Relaxed structures from a DFT study of an O vacancy near the interface of amorphous SiO2 on amorphous InGaZnO4 (model 2)

They can include metastable forms and reference structures, such as a clean host or a free molecule. Learned potentials proposed many of the starting structures, and made any amorphous part.

A reaction's end (Ga20H2In20O149Si35Zn20, charge +2), relaxed in r2SCAN:
246
Lattice="11 0 0 0 11 0 0 0 26.7144" pbc="T T T"
In 8.355 5.793 0.068
In 10.927 9.07 0.076
Zn 8.987 1.208 0.241
O 6.948 1.489 0.189
O 3.5 9.104 0.16
O 7.2 3.978 0.546
Zn 10.711 3.555 0.581
O 6.68 6.915 0.747
Zn 5.82 0.153 0.855
O 6.733 9.483 0.909
O 9.682 10.602 1.036
Ga 2.5 10.563 1.095
Zn 2.602 7.615 1.205
O 9.664 7.88 1.346
Zn 2.318 2.575 1.686
O 3.879 6.274 1.655
O 4.189 0.135 1.766
O 9.548 2.484 1.849
O 1.396 9.223 1.808
O 0.987 4.12 2.01
O 8.983 5.372 2.141
O 1.592 0.885 2.193
In 8.412 9.294 2.281
Zn 10.599 6.631 2.416
Zn 10.544 0.754 2.452
In 5.652 6.677 2.544
In 7.839 3.48 2.572
O 1.398 6.891 2.95
O 3.441 3.359 2.997
In 2.701 5.274 3.099
Ga 4.524 10.323 3.41
O 6.595 2.076 3.454
O 7.367 7.658 3.502
Ga 1.569 8.648 3.62
O 8.892 10.856 3.602
In 10.925 3.616 3.714
O 6.642 5.087 3.703
O 3.473 8.844 3.731
O 6.322 10.252 3.743
Zn 4.762 2.39 3.892
Ga 8.397 6.005 3.888
Zn 1.883 0.875 4.272
O 0.115 1.682 4.293
O 4.296 6.33 4.341
O 3.842 0.663 4.496
Ga 7.354 0.707 4.457
O 9.043 4.07 4.454
O 9.976 6.751 4.473
O 0.876 10.056 4.632
O 1.449 4.647 5.072
Zn 6.834 8.774 5.065
Zn 10.087 0.133 5.172
Ga 5.497 5.257 5.256
Ga 3.632 7.768 5.431
O 1.725 7.801 5.539
O 4.54 3.682 5.601
O 8.61 1.336 5.778
O 5.045 8.953 5.965
Ga 2.648 3.64 6.119
In 0.209 6.316 6.122
O 8.227 9.538 6.146
O 6.157 0.941 6.223
O 6.561 6.445 6.231
O 2.333 1.817 6.289
H 7.082 3.908 6.413
In 4.294 0.004 6.481
In 9.08 3.232 6.468
Ga 1.055 9.468 6.465
Zn 5.864 2.781 6.826
O 3.928 6.63 6.943
O 10.969 10.958 6.963
O 9.479 5.263 7.078
O 2.691 9.842 7.239
Zn 7.786 0.32 7.31
Ga 0.886 1.456 7.449
Ga 7.779 5.845 7.433
O 10.838 8.295 7.449
O 10.883 2.997 7.539
Zn 5.498 7.684 7.498
Ga 9.033 8.843 7.612
O 2.839 4.095 7.888
O 1.058 6.048 8.158
O 8.089 2.314 8.336
Ga 2.978 5.961 8.349
O 8.182 7.408 8.411
O 4.421 0.611 8.545
H 7.149 2.657 8.502
Zn 3.396 2.437 8.759
O 5.661 2.995 8.771
O 8.36 10.138 8.806
Zn 0.221 4.409 8.851
O 5.412 8.738 9.022
O 1.74 1.391 9.089
O 7.269 5.133 9.075
Ga 0.662 7.785 9.217
In 3.524 9.698 9.171
O 2.587 7.692 9.496
O 4.266 5.761 9.726
Ga 5.644 4.514 9.901
Ga 8.756 6.094 9.885
O 0.517 9.542 10.021
Ga 8.744 2.667 10.052
Zn 9.811 10.502 10.087
O 10.057 1.43 10.197
O 10.351 7.02 10.229
O 9.575 4.345 10.27
In 7.009 8.863 10.333
In 5.346 1.286 10.363
Ga 0.781 1.925 10.533
O 3.993 2.889 10.639
O 1.132 3.772 10.765
O 3.507 10.615 11.037
O 7.375 2.087 11.148
Ga 3.781 7.042 11.099
O 7.918 7.063 11.2
O 6.096 10.585 11.286
Ga 2.84 3.896 11.604
O 8.707 9.675 11.55
O 5.992 4.701 11.707
In 1.595 10.067 11.73
O 5.372 7.855 11.829
Zn 10.667 4.634 11.991
O 1.037 1.082 12.11
O 3.069 5.651 12.2
O 2.771 8.237 12.214
In 9.694 7.909 12.278
In 7.554 0.286 12.56
Zn 6.955 3.359 12.709
O 10.871 6.292 12.842
In 6.737 6.359 12.788
In 4.418 9.624 12.752
Zn 1.557 7.027 13.168
O 2.692 3.341 13.343
O 0.356 9.046 13.266
O 6.166 1.85 13.518
O 8.145 4.697 13.522
O 10.409 3.44 13.626
O 9.036 0.691 13.822
O 8.219 7.53 13.835
O 2.509 10.428 13.786
In 1.017 2.071 13.905
O 5.718 10.475 14.124
In 3.513 5.005 14.261
O 5.311 6.188 14.379
Si 1.187 9.82 14.472
Si 9.225 4.07 14.595
Si 5.645 0.972 14.786
O 0.228 0.052 14.971
O 2.234 6.458 15.055
Si 9.577 10.962 15.132
O 4.173 1.436 15.282
O 9.026 9.466 15.303
O 8.347 2.99 15.427
Si 8.21 8.082 15.359
O 4.064 8.21 15.575
O 1.71 2.52 15.714
Si 5.34 7.21 15.682
O 1.46 8.857 15.724
O 9.887 5.003 15.759
O 6.632 8.139 15.755
Si 2.567 7.728 16.04
O 6.65 1.116 16.056
O 3.97 3.933 16.137
Si 3.218 2.382 16.169
O 9.243 0.761 16.484
Si 8.036 1.832 16.509
O 8.882 7.214 16.518
O 5.15 6.191 16.924
Si 9.425 5.816 17.097
Si 4.703 4.723 17.427
O 2.599 7.506 17.618
O 3.177 1.944 17.702
O 5.952 3.862 17.892
O 8.266 5.035 17.909
O 8.018 2.398 18.015
O 10.578 6.163 18.171
O 0.747 0.789 18.408
Si 7.44 3.805 18.543
O 3.641 4.838 18.608
Si 2.013 1.773 18.811
Si 2.598 7.924 19.189
O 1.393 3.193 19.267
O 9.839 9.792 19.258
O 3.012 9.461 19.452
Si 10.848 0.053 19.56
Si 10.87 6.566 19.724
O 1.141 7.555 19.753
O 2.873 1.083 20
O 3.659 7.037 20.003
Si 3.813 5.446 20.115
O 7.413 3.845 20.154
O 9.938 1.149 20.359
O 9.699 7.442 20.445
O 0.152 5.176 20.528
Si 2.548 10.592 20.53
O 5.291 5.224 20.646
Si 9.28 9.002 20.611
O 0.951 10.477 20.61
Si 1.273 4.008 20.662
O 2.689 4.726 21.014
O 7.688 9.056 20.978
Si 6.501 4.454 21.354
Si 9.387 0.607 21.794
O 0.991 2.899 21.807
O 9.81 9.994 21.846
O 7.764 0.558 21.894
O 3.159 10.464 21.994
O 7.315 5.508 22.24
Si 7.223 10.036 22.217
O 5.849 3.284 22.257
O 5.631 9.916 22.314
O 10.023 1.542 22.947
Si 4.376 10.639 23.014
Si 0.44 2.297 23.185
O 4.823 1.146 23.372
O 9.569 4.988 23.41
O 8.804 7.417 23.39
Si 8.221 5.9 23.513
Si 5.267 2.667 23.607
O 7.802 9.748 23.72
O 1.358 1.251 24.045
O 3.918 3.408 24.191
O 0.438 3.504 24.255
O 0.885 6.045 24.28
Si 8.837 8.692 24.385
O 3.888 9.97 24.398
Si 10.735 4.921 24.494
O 6.413 2.837 24.764
O 3.152 7.406 24.819
O 7.5 5.654 24.916
O 10.261 9.225 24.863
Si 1.995 6.421 25.392
Si 3.962 8.701 25.375
O 5.535 8.32 25.462
Si 1.165 1.308 25.66
Si 3.422 3.575 25.714
O 8.132 8.195 25.804
O 2.699 5.005 25.922
O 10.192 4.951 26.056
O 10.746 1.866 26.224
O 2.338 2.409 26.274
O 1.48 10.852 26.282
Si 6.319 2.941 26.376
Si 6.702 8.255 26.539
O 1.233 7.192 26.599
O 4.715 3.226 26.686

A reaction's end (Ga20H2In20O149Si35Zn20, charge +2), relaxed in r2SCAN:
246
Lattice="11 0 0 0 11 0 0 0 26.7144" pbc="T T T"
O 4.749 3.243 -0.002
In 8.422 5.85 0.095
In 10.969 9.067 0.05
O 7.001 1.532 0.22
O 3.531 9.079 0.166
Zn 9.032 1.221 0.252
Zn 10.808 3.564 0.539
O 7.23 4.026 0.554
O 6.691 6.941 0.724
Zn 5.869 0.199 0.895
O 6.762 9.516 0.874
O 9.732 10.599 1.013
Ga 2.543 10.535 1.109
Zn 2.619 7.583 1.203
O 9.684 7.857 1.294
O 3.872 6.235 1.671
O 4.225 0.132 1.777
Zn 2.432 2.53 1.794
O 1.438 9.189 1.823
O 9.593 2.523 1.866
O 1.087 4.066 1.978
O 1.648 0.847 2.223
O 9.051 5.377 2.164
In 8.434 9.286 2.236
Zn 10.593 0.721 2.454
In 5.656 6.681 2.512
Zn 10.613 6.691 2.461
In 7.827 3.497 2.566
O 1.417 6.867 3.005
In 2.711 5.236 3.141
O 3.497 3.342 3.159
O 7.381 7.677 3.441
Ga 4.573 10.351 3.433
O 6.618 2.077 3.456
In 10.831 3.576 3.56
Ga 1.651 8.636 3.636
O 8.929 10.827 3.557
O 6.667 5.106 3.654
O 3.549 8.844 3.741
O 6.37 10.264 3.743
Ga 8.402 6.032 3.893
Zn 4.832 2.417 4.108
Zn 1.916 0.882 4.334
O 0.133 1.68 4.271
O 4.329 6.3 4.343
Ga 7.404 0.719 4.454
O 9.039 4.103 4.472
O 9.944 6.849 4.493
O 3.897 0.665 4.554
O 0.914 10.02 4.661
O 1.218 4.612 5.036
Zn 6.944 8.787 5.044
Zn 10.127 0.043 5.133
Ga 5.617 5.348 5.264
Ga 3.745 7.764 5.443
O 1.84 7.78 5.56
O 8.723 1.327 5.689
O 5.047 3.669 5.824
O 5.137 8.961 5.976
In 0.227 6.34 6.069
O 6.79 6.54 6.085
O 8.352 9.536 6.133
O 6.279 0.927 6.239
O 2.208 1.683 6.291
In 9.245 3.183 6.437
Ga 1.746 3.482 6.389
H 4.265 3.796 6.468
Ga 1.121 9.4 6.473
In 4.419 10.995 6.511
H 7.353 4.118 6.606
O 4.192 6.595 6.923
O 10.904 10.811 7.014
O 9.653 5.187 7.165
Zn 7.957 0.316 7.307
Zn 6.369 2.661 7.252
Ga 7.859 5.689 7.334
O 2.717 9.89 7.253
O 0.182 3.017 7.434
O 3.125 3.97 7.526
Zn 5.749 7.704 7.47
O 10.919 8.22 7.48
Ga 0.887 1.211 7.559
Ga 9.092 8.786 7.612
O 1.292 5.913 7.935
O 8.181 2.236 8.125
Ga 3.119 5.816 8.169
O 8.227 7.324 8.31
O 4.469 0.588 8.558
Zn 3.414 2.411 8.736
O 8.368 10.039 8.83
O 5.506 3.01 8.933
Zn 0.016 4.685 8.915
O 7.171 5.219 9.027
O 5.452 8.703 9.009
O 1.742 1.321 9.155
Ga 0.691 7.693 9.23
In 3.592 9.681 9.163
O 2.57 7.754 9.51
O 4.146 5.684 9.721
Ga 8.688 6.062 9.845
O 10.519 6.436 9.842
Ga 8.596 2.572 9.881
Ga 5.644 4.58 9.891
O 10.028 1.411 10.047
Zn 9.734 10.512 10.155
O 9.339 4.234 10.317
O 0.21 9.221 10.318
In 5.287 1.34 10.421
In 6.98 8.908 10.364
Ga 0.711 1.96 10.53
O 3.729 2.723 10.707
O 1.016 3.798 10.752
O 3.418 10.576 11.023
O 7.327 2.031 11.127
Ga 3.696 7.051 11.068
O 8.021 7.128 11.183
O 5.995 10.59 11.321
Ga 2.727 3.918 11.594
O 8.603 9.743 11.635
O 5.969 4.729 11.691
In 1.535 10.056 11.74
O 5.344 7.834 11.778
Zn 10.508 4.661 11.934
O 0.889 1.066 12.103
O 3.005 5.67 12.183
O 2.749 8.247 12.255
In 9.639 8.055 12.397
In 7.453 0.318 12.614
Zn 6.975 3.373 12.643
O 10.81 6.389 12.659
In 4.374 9.637 12.742
In 6.722 6.386 12.754
Zn 1.489 7.051 13.17
O 0.332 9.056 13.348
O 2.595 3.4 13.355
O 6.112 1.92 13.514
O 8.099 4.729 13.513
O 10.367 3.507 13.623
O 8.981 0.738 13.835
O 2.461 10.479 13.786
In 0.952 2.104 13.884
O 8.16 7.545 13.869
O 5.668 10.534 14.118
In 3.464 5.054 14.242
O 5.277 6.227 14.359
Si 1.163 9.877 14.517
Si 9.18 4.113 14.594
Si 5.584 1.037 14.78
O 0.175 0.095 14.991
O 2.17 6.51 15.046
Si 9.525 0.002 15.138
O 4.109 1.49 15.261
O 8.973 9.499 15.28
O 8.323 3.03 15.437
Si 8.154 8.12 15.39
O 4.024 8.236 15.565
O 1.636 2.533 15.71
O 9.829 5.076 15.742
Si 5.296 7.234 15.673
O 6.58 8.175 15.778
O 1.452 8.933 15.78
Si 2.53 7.765 16.047
O 6.588 1.182 16.051
O 3.897 3.978 16.133
Si 3.147 2.425 16.155
O 9.171 0.777 16.498
Si 7.986 1.871 16.512
O 8.844 7.275 16.554
O 5.101 6.213 16.91
Si 9.382 5.859 17.103
Si 4.654 4.748 17.421
O 2.581 7.51 17.621
O 3.137 1.98 17.686
O 5.913 3.891 17.871
O 8.219 5.074 17.902
O 7.977 2.434 18.018
O 10.547 6.174 18.173
O 0.727 0.804 18.412
Si 7.394 3.842 18.538
O 3.623 4.856 18.629
Si 1.992 1.792 18.809
Si 2.578 7.934 19.191
O 1.371 3.205 19.279
O 9.835 9.804 19.265
O 2.993 9.471 19.451
Si 10.839 0.068 19.572
Si 10.849 6.573 19.727
O 1.121 7.56 19.753
O 2.87 1.097 19.981
O 3.641 7.055 20.012
O 7.373 3.882 20.147
Si 3.792 5.463 20.137
O 9.93 1.16 20.376
O 9.68 7.451 20.445
O 0.127 5.183 20.532
Si 2.546 10.612 20.526
Si 9.272 9.013 20.614
O 0.949 10.502 20.622
Si 1.251 4.018 20.675
O 5.258 5.245 20.699
O 2.66 4.746 21.028
O 7.68 9.075 20.98
Si 6.484 4.469 21.375
Si 9.389 0.611 21.811
O 0.982 2.905 21.82
O 7.766 0.57 21.911
O 9.809 9.996 21.852
O 3.172 10.499 21.985
Si 7.223 10.047 22.227
O 5.855 3.279 22.27
O 7.314 5.504 22.267
O 5.632 9.918 22.334
O 10.039 1.528 22.972
Si 4.377 10.647 23.025
Si 0.453 2.29 23.203
O 4.843 1.143 23.407
O 9.594 4.999 23.402
O 8.815 7.425 23.377
Si 8.242 5.904 23.524
Si 5.287 2.667 23.629
O 7.817 9.757 23.722
O 1.385 1.252 24.06
O 3.941 3.409 24.216
O 0.447 3.5 24.27
O 0.919 6.04 24.266
Si 8.861 8.7 24.371
O 3.862 9.963 24.393
Si 10.759 4.928 24.488
O 6.437 2.849 24.781
O 3.19 7.387 24.82
O 10.291 9.222 24.84
O 7.555 5.666 24.943
Si 2.023 6.411 25.386
O 5.562 8.348 25.429
Si 3.98 8.697 25.37
Si 1.213 1.298 25.679
Si 3.446 3.569 25.741
O 8.158 8.212 25.793
O 2.709 4.995 25.932
O 10.23 4.966 26.053
O 10.792 1.859 26.242
O 2.386 2.387 26.299
O 1.515 10.836 26.297
Si 6.356 2.975 26.392
Si 6.721 8.28 26.514
O 1.258 7.194 26.584

A reaction's end (Ga20H2In20O149Si35Zn20, charge +2), relaxed in r2SCAN:
246
Lattice="11 0 0 0 11 0 0 0 26.7144" pbc="T T T"
In 10.949 9.021 0.05
Zn 9.021 1.179 0.233
O 6.994 1.515 0.17
In 8.45 5.881 0.176
O 3.517 9.075 0.156
O 7.273 4.002 0.503
Zn 10.755 3.546 0.571
O 6.689 6.956 0.742
Zn 5.844 0.208 0.858
O 6.716 9.511 0.9
O 9.706 10.544 0.983
Ga 2.524 10.523 1.098
Zn 2.601 7.59 1.204
O 9.659 7.793 1.304
Zn 2.372 2.52 1.724
O 3.846 6.258 1.677
O 4.207 0.124 1.758
O 1.444 9.171 1.836
O 9.594 2.473 1.889
O 1.034 4.063 2.007
O 1.595 0.837 2.207
In 8.408 9.241 2.227
O 8.994 5.353 2.258
Zn 10.569 0.687 2.436
In 7.831 3.492 2.519
In 5.652 6.652 2.514
Zn 10.513 6.66 2.592
O 3.498 3.33 3.004
In 2.688 5.228 3.112
O 1.357 6.853 3.067
O 6.636 2.045 3.422
Ga 4.58 10.328 3.404
O 6.538 4.967 3.496
O 7.357 7.624 3.526
O 8.966 10.828 3.501
In 10.872 3.533 3.63
Ga 1.672 8.609 3.656
O 6.384 10.271 3.711
O 3.571 8.827 3.763
Zn 4.819 2.39 3.962
Ga 8.289 5.916 4.125
Zn 1.903 0.833 4.279
Ga 7.463 0.698 4.37
O 0.16 1.655 4.369
O 4.329 6.308 4.352
O 3.869 0.644 4.491
O 9.066 4.026 4.53
O 9.924 6.753 4.573
O 0.92 9.988 4.665
Zn 6.955 8.85 5.029
O 1.512 4.571 5.061
Zn 10.103 0.006 5.164
Ga 5.499 5.13 5.15
Ga 3.809 7.759 5.473
H 6.987 3.012 5.626
O 4.596 3.603 5.63
O 1.89 7.79 5.617
O 8.673 1.337 5.689
O 7.08 5.848 5.813
H 7.054 3.662 5.995
In 0.359 6.266 6.013
O 5.198 8.971 5.992
O 8.451 9.661 5.977
Ga 2.741 3.56 6.1
O 6.2 0.894 6.291
O 2.429 1.739 6.361
In 4.292 0.084 6.505
In 9.351 3.136 6.487
Ga 1.113 9.426 6.505
O 4.345 6.624 6.972
O 0.016 10.929 6.982
O 9.668 5.196 7.109
Zn 7.921 0.378 7.283
O 2.746 9.866 7.267
Ga 8.015 5.92 7.374
Ga 0.963 1.394 7.497
Zn 6.104 2.367 7.524
O 10.836 8.308 7.528
Ga 9.048 8.915 7.525
O 0.068 3.003 7.637
Zn 5.775 7.889 7.575
O 2.906 4.079 7.862
O 7.761 7.64 7.894
O 1.348 6.168 7.97
O 8.064 2.394 8.12
Ga 3.185 5.912 8.21
O 4.467 0.714 8.606
Zn 0.254 4.636 8.735
O 8.343 10.132 8.768
Zn 3.312 2.473 8.867
O 7.302 5.255 8.968
O 5.437 3.137 9.073
O 5.319 8.809 9.145
O 1.707 1.248 9.178
Ga 0.608 7.62 9.227
In 3.493 9.811 9.222
O 10.385 6.248 9.632
O 2.475 7.878 9.659
O 4.242 5.881 9.751
Ga 8.53 2.521 9.908
Ga 5.703 4.746 9.879
O 9.954 1.375 10.064
Ga 8.691 5.764 10.134
Zn 9.652 10.487 10.164
Ga 0.65 1.928 10.516
In 6.843 8.921 10.485
O 0.001 9.043 10.496
In 5.192 1.39 10.556
O 0.944 3.784 10.742
O 3.611 2.696 10.825
O 9.092 4.081 10.765
O 7.247 1.961 11.136
Ga 3.673 7.144 11.127
O 3.309 10.63 11.102
O 8.011 7.123 11.151
O 5.866 10.618 11.439
Ga 2.63 3.955 11.626
O 8.481 9.763 11.641
O 6.082 4.791 11.662
In 1.448 10.026 11.777
O 5.343 7.877 11.883
O 0.79 1.05 12.114
Zn 10.535 4.576 12.063
O 2.994 5.699 12.184
In 9.651 8.094 12.307
O 2.739 8.288 12.376
O 10.829 6.404 12.514
Zn 7.058 3.396 12.606
In 7.382 0.329 12.678
In 6.731 6.415 12.822
In 4.302 9.712 12.842
Zn 1.44 7.069 13.216
O 2.47 3.467 13.388
O 0.289 9.052 13.417
O 6.109 2.007 13.56
O 8.08 4.747 13.611
O 10.349 3.482 13.722
O 2.382 10.554 13.842
O 8.917 0.746 13.89
In 0.934 2.055 13.921
O 8.213 7.567 13.851
O 5.627 10.616 14.188
In 3.414 5.078 14.265
O 5.239 6.216 14.378
Si 1.109 9.902 14.574
Si 9.165 4.117 14.675
Si 5.561 1.13 14.822
O 0.114 0.113 15.047
O 2.122 6.536 15.075
Si 9.464 0.018 15.195
O 4.073 1.577 15.264
O 8.946 9.508 15.33
Si 8.149 8.121 15.381
O 8.319 3.05 15.536
O 3.996 8.25 15.567
O 1.599 2.549 15.745
Si 5.268 7.245 15.674
O 6.559 8.179 15.709
O 9.841 5.097 15.79
O 1.431 8.963 15.832
O 6.531 1.253 16.117
Si 2.504 7.788 16.074
Si 3.111 2.477 16.19
O 3.853 4.034 16.172
O 9.105 0.771 16.565
Si 7.946 1.891 16.592
O 8.79 7.272 16.569
O 5.092 6.255 16.936
Si 9.369 5.882 17.139
Si 4.638 4.793 17.453
O 2.576 7.526 17.645
O 3.127 2.022 17.717
O 5.9 3.936 17.897
O 8.224 5.084 17.946
O 7.938 2.446 18.1
O 10.535 6.228 18.195
O 0.714 0.846 18.429
Si 7.373 3.874 18.585
O 3.615 4.903 18.667
Si 1.977 1.831 18.836
Si 2.564 7.97 19.211
O 1.36 3.247 19.302
O 9.823 9.836 19.27
O 2.973 9.513 19.446
Si 10.822 0.103 19.582
Si 10.837 6.613 19.752
O 1.107 7.602 19.774
O 2.852 1.133 20.008
O 3.623 7.103 20.047
O 7.353 3.937 20.189
Si 3.776 5.512 20.175
O 9.91 1.194 20.382
O 9.665 7.487 20.466
Si 2.527 10.642 20.535
O 0.112 5.221 20.552
Si 9.256 9.048 20.62
O 0.931 10.534 20.631
Si 1.236 4.057 20.7
O 5.242 5.306 20.743
O 7.664 9.106 20.978
O 2.643 4.789 21.059
Si 6.449 4.498 21.415
Si 9.364 0.645 21.815
O 0.961 2.94 21.838
O 7.74 0.6 21.91
O 9.79 10.033 21.856
O 3.156 10.505 21.989
O 5.794 3.275 22.243
Si 7.208 10.073 22.23
O 5.619 9.926 22.335
O 7.264 5.497 22.356
O 10.012 1.557 22.979
Si 4.361 10.646 23.029
Si 0.43 2.309 23.214
O 4.822 1.139 23.422
O 9.568 5.02 23.446
O 8.771 7.447 23.39
Si 5.26 2.668 23.616
Si 8.218 5.926 23.583
O 7.813 9.794 23.722
O 1.363 1.259 24.056
O 3.917 3.41 24.208
O 0.419 3.502 24.296
O 0.907 6.033 24.277
Si 8.842 8.726 24.379
O 3.846 9.952 24.389
Si 10.739 4.933 24.522
O 6.434 2.868 24.739
O 3.183 7.374 24.815
O 10.291 9.214 24.834
O 7.566 5.72 25.02
Si 2.017 6.404 25.389
O 5.55 8.34 25.427
Si 3.968 8.687 25.366
Si 1.197 1.292 25.675
Si 3.445 3.569 25.739
O 8.145 8.281 25.814
O 2.704 4.991 25.943
O 10.232 4.97 26.092
O 10.779 1.847 26.252
O 2.378 2.383 26.295
O 1.505 10.83 26.288
Si 6.371 2.976 26.352
Si 6.702 8.286 26.52
O 1.252 7.194 26.582
O 4.763 3.241 26.684

A reaction's end (Ga20H2In20O149Si35Zn20, charge +2), relaxed in r2SCAN:
246
Lattice="11 0 0 0 11 0 0 0 26.7144" pbc="T T T"
In 8.389 5.777 0.057
In 10.973 9.058 0.055
Zn 9.025 1.202 0.228
O 6.99 1.474 0.199
O 3.542 9.074 0.159
O 7.248 3.961 0.55
Zn 10.766 3.547 0.584
O 6.719 6.903 0.745
Zn 5.862 0.145 0.882
O 6.777 9.475 0.906
O 9.72 10.588 1.002
Ga 2.545 10.531 1.076
Zn 2.656 7.581 1.208
O 9.727 7.873 1.331
Zn 2.396 2.562 1.688
O 3.942 6.253 1.674
O 4.216 0.114 1.769
O 1.443 9.201 1.804
O 9.608 2.47 1.859
O 1.057 4.104 2.001
O 1.606 0.875 2.144
O 9.062 5.36 2.108
In 8.473 9.289 2.264
Zn 10.57 0.739 2.431
Zn 10.692 6.608 2.354
In 7.901 3.474 2.581
In 5.709 6.681 2.561
O 3.5 3.325 3.023
O 1.473 6.859 2.956
In 2.796 5.251 3.138
Ga 4.57 10.323 3.425
O 6.63 2.087 3.453
O 7.436 7.684 3.467
Ga 1.628 8.62 3.611
O 8.951 10.882 3.566
In 0.013 3.593 3.709
O 6.744 5.101 3.681
O 3.54 8.816 3.706
O 6.369 10.273 3.744
Ga 8.48 6.034 3.827
Zn 4.82 2.418 4.011
Zn 1.93 0.804 4.155
O 0.237 1.684 4.36
O 9.136 4.069 4.44
O 4.409 6.295 4.377
O 10.049 6.785 4.423
O 3.844 0.661 4.492
Ga 7.398 0.724 4.452
O 0.918 10.031 4.607
O 1.533 4.642 5.088
Zn 6.883 8.78 5.059
Zn 10.12 0.133 5.159
Ga 5.659 5.206 5.293
Ga 3.722 7.764 5.408
O 1.805 7.808 5.541
O 8.66 1.367 5.742
O 4.594 3.697 5.666
O 5.069 9.019 5.954
In 0.282 6.336 6.064
O 6.639 6.623 6.132
O 8.291 9.583 6.1
O 6.184 1.004 6.233
Ga 2.756 3.679 6.159
H 6.987 4.099 6.247
Ga 1.105 9.474 6.448
In 4.31 0.09 6.499
O 2.571 1.85 6.516
In 9.209 3.25 6.454
O 0.024 10.977 6.936
O 9.558 5.314 6.976
O 4.007 6.678 6.964
Zn 6.152 2.807 7.052
Ga 7.939 6.059 7.245
Zn 7.822 0.46 7.328
O 2.706 9.902 7.257
Ga 0.978 1.429 7.441
O 10.853 8.352 7.439
O 0.026 3.009 7.464
Zn 5.565 7.765 7.468
Ga 9.064 8.948 7.6
O 2.74 4.191 7.965
O 1.087 6.158 8.12
O 8.045 2.553 8.153
Ga 2.997 6.115 8.35
O 8.239 7.474 8.407
O 4.465 0.576 8.598
H 7.415 4.221 8.638
Zn 3.416 2.413 8.684
Zn 0.752 4.308 8.686
O 5.417 3.067 8.812
O 7.267 5.178 8.808
O 8.337 10.22 8.779
O 1.728 1.438 9.144
O 5.403 8.713 9.05
Ga 0.623 7.82 9.204
In 3.534 9.708 9.182
O 2.557 7.769 9.519
O 4.182 5.829 9.786
Ga 8.583 2.642 9.916
Ga 8.773 6.068 9.858
O 9.946 1.453 10.14
Ga 5.213 4.351 10.107
O 0.452 9.557 10.051
Zn 9.76 10.523 10.098
O 10.347 7.006 10.23
In 5.261 1.255 10.427
O 9.264 4.322 10.432
In 6.975 8.855 10.356
Ga 0.652 1.944 10.518
O 3.909 2.969 10.748
O 1.005 3.807 10.71
O 7.264 2.025 11.089
O 7.862 7.031 11.14
O 3.476 10.645 11.06
Ga 3.715 7.077 11.158
O 6.034 10.537 11.34
O 8.663 9.662 11.54
Ga 2.635 3.917 11.656
O 5.985 4.689 11.713
In 1.552 10.107 11.733
O 5.319 7.849 11.88
Zn 10.452 4.626 11.986
O 0.936 1.115 12.102
O 2.988 5.662 12.23
In 9.662 7.897 12.245
O 2.711 8.263 12.252
In 7.507 0.273 12.562
Zn 6.973 3.337 12.673
O 10.804 6.27 12.841
In 6.703 6.354 12.776
In 4.373 9.63 12.789
Zn 1.479 7.025 13.186
O 0.305 9.045 13.269
O 2.545 3.367 13.384
O 6.144 1.852 13.512
O 8.095 4.697 13.54
O 10.337 3.424 13.639
O 8.984 0.695 13.82
O 8.177 7.534 13.804
O 2.438 10.467 13.786
In 0.922 2.051 13.939
O 5.669 10.485 14.156
In 3.448 5.008 14.281
O 5.264 6.162 14.372
Si 1.131 9.824 14.471
Si 9.172 4.067 14.614
Si 5.606 0.991 14.788
O 0.162 0.048 14.977
O 2.171 6.464 15.069
Si 9.512 10.959 15.133
O 4.128 1.469 15.251
Si 8.166 8.07 15.336
O 8.961 9.464 15.289
O 8.293 2.994 15.447
O 4.022 8.204 15.546
O 1.652 2.481 15.745
Si 5.292 7.195 15.665
O 6.59 8.115 15.733
O 1.426 8.872 15.726
O 9.858 4.995 15.766
Si 2.527 7.738 16.04
O 6.589 1.137 16.073
O 3.904 3.938 16.149
Si 3.168 2.377 16.173
O 9.18 0.752 16.486
Si 7.984 1.834 16.525
O 8.852 7.21 16.492
O 5.091 6.193 16.918
Si 9.398 5.822 17.095
Si 4.665 4.722 17.428
O 2.58 7.523 17.618
O 3.172 1.926 17.702
O 5.931 3.871 17.866
O 8.24 5.046 17.91
O 7.987 2.4 18.029
O 10.554 6.178 18.162
O 0.746 0.778 18.42
Si 7.41 3.816 18.538
O 3.633 4.826 18.634
Si 2.012 1.764 18.817
Si 2.587 7.923 19.194
O 1.395 3.187 19.264
O 9.849 9.782 19.268
O 3.001 9.459 19.463
Si 10.85 0.047 19.577
Si 10.857 6.559 19.721
O 1.134 7.539 19.758
O 2.876 1.081 20.006
O 3.656 7.038 19.999
O 7.382 3.857 20.144
Si 3.799 5.446 20.137
O 9.934 1.14 20.371
O 9.692 7.433 20.449
O 0.129 5.159 20.51
Si 2.551 10.593 20.544
Si 9.283 8.994 20.618
O 0.954 10.483 20.634
Si 1.259 4 20.66
O 5.264 5.224 20.7
O 2.66 4.738 21.026
O 7.691 9.052 20.981
Si 6.497 4.454 21.368
Si 9.393 0.596 21.809
O 0.982 2.885 21.798
O 7.77 0.549 21.913
O 9.813 9.982 21.855
O 3.173 10.467 22.003
O 7.338 5.498 22.238
Si 7.232 10.024 22.228
O 5.879 3.265 22.268
O 5.641 9.898 22.321
O 10.037 1.524 22.963
Si 4.392 10.627 23.024
Si 0.456 2.281 23.186
O 4.851 1.127 23.391
O 9.604 4.984 23.405
O 8.826 7.408 23.38
Si 8.25 5.889 23.508
Si 5.303 2.648 23.62
O 7.817 9.731 23.727
O 1.385 1.239 24.039
O 3.957 3.397 24.197
O 0.467 3.492 24.251
O 0.924 6.03 24.281
Si 8.865 8.679 24.38
O 3.904 9.946 24.401
Si 10.768 4.91 24.491
O 6.45 2.817 24.774
O 3.198 7.376 24.82
O 10.294 9.21 24.844
O 7.531 5.637 24.909
Si 2.035 6.398 25.394
Si 4.003 8.675 25.373
O 5.579 8.31 25.457
Si 1.204 1.29 25.656
Si 3.461 3.557 25.72
O 8.172 8.177 25.802
O 2.733 4.983 25.929
O 10.229 4.936 26.052
O 10.789 1.855 26.224
O 2.384 2.383 26.271
O 1.52 10.827 26.265
Si 6.359 2.925 26.387
Si 6.742 8.244 26.54
O 1.278 7.171 26.603
O 4.755 3.212 26.694
